Relaxed crystal structures

FeRu2B (P-6m2), relaxed in r2SCAN:
{"group": "P-6m2", "cell": {"a": 2.776, "c": 7.019}, "sites": [["Fe", "1a", 0, 0, 0], ["Ru", "2h", "1/3", "2/3", 0.2936], ["B", "1f", "2/3", "1/3", 0.5]]}

Re3FeB4 (P-6m2), relaxed in r2SCAN:
{"group": "P-6m2", "cell": {"a": 2.869, "c": 11.603}, "sites": [["Fe", "1a", 0, 0, 0], ["Re", "2h", "1/3", "2/3", 0.1799], ["Re", "1f", "2/3", "1/3", 0.5], ["B", "2i", "2/3", "1/3", 0.3069], ["B", "2h", "1/3", "2/3", 0.3684]]}

Mo2FeB2 (P-6m2), relaxed in r2SCAN:
{"group": "P-6m2", "cell": {"a": 3.019, "c": 7.156}, "sites": [["Fe", "1a", 0, 0, 0], ["Mo", "2h", "1/3", "2/3", 0.2885], ["B", "1f", "2/3", "1/3", 0.5], ["B", "1b", 0, 0, 0.5]]}

FeIr2B (P-6m2), relaxed in r2SCAN:
{"group": "P-6m2", "cell": {"a": 2.747, "c": 7.382}, "sites": [["Fe", "1a", 0, 0, 0], ["Ir", "2h", "1/3", "2/3", 0.2978], ["B", "1f", "2/3", "1/3", 0.5]]}

ZrFeRu2B4 (P-6m2), relaxed in r2SCAN:
{"group": "P-6m2", "cell": {"a": 3.105, "c": 10.32}, "sites": [["Fe", "1a", 0, 0, 0], ["Ru", "2h", "1/3", "2/3", 0.1948], ["Zr", "1d", "1/3", "2/3", 0.5], ["B", "2g", 0, 0, 0.3265], ["B", "2i", "2/3", "1/3", 0.3287]]}

ZrFeRu2B2 (P-6m2), relaxed in r2SCAN:
{"group": "P-6m2", "cell": {"a": 2.975, "c": 10.066}, "sites": [["Fe", "1a", 0, 0, 0], ["Ru", "2h", "1/3", "2/3", 0.1971], ["Zr", "1d", "1/3", "2/3", 0.5], ["B", "2g", 1, 0, 0.3158]]}

FeRu2B (P-6m2), relaxed in r2SCAN:
{"group": "P-6m2", "cell": {"a": 2.791, "c": 6.902}, "sites": [["Fe", "1a", 0, 0, 0], ["Ru", "2h", "1/3", "2/3", 0.2927], ["B", "1b", 0, 0, 0.5]]}

Re3FeRu2B6 (P-6m2), relaxed in r2SCAN:
{"group": "P-6m2", "cell": {"a": 2.874, "c": 17.195}, "sites": [["Fe", "1a", 0, 0, 0], ["Ru", "2h", "1/3", "2/3", 0.1165], ["B", "2g", 0, 0, 0.1937], ["Re", "2h", "1/3", "2/3", 0.2835], ["B", "2g", 0, 0, 0.3695], ["B", "2h", "1/3", "2/3", 0.4115], ["Re", "1b", 0, 0, 0.5]]}

ThFeRu2B2 (P-6m2), relaxed in r2SCAN:
{"group": "P-6m2", "cell": {"a": 3.537, "c": 8.569}, "sites": [["Fe", "1a", 0, 0, 0], ["Ru", "2h", "1/3", "2/3", 0.1804], ["Th", "1d", "1/3", "2/3", 0.5], ["B", "2g", 0, 0, 0.2493]]}

ScFeRu2B2 (P-6m2), relaxed in r2SCAN:
{"group": "P-6m2", "cell": {"a": 2.957, "c": 9.987}, "sites": [["Fe", "1a", 0, 0, 0], ["Ru", "2h", "1/3", "2/3", 0.1994], ["Sc", "1d", "1/3", "2/3", 0.5], ["B", "2g", 0, 0, 0.3203]]}
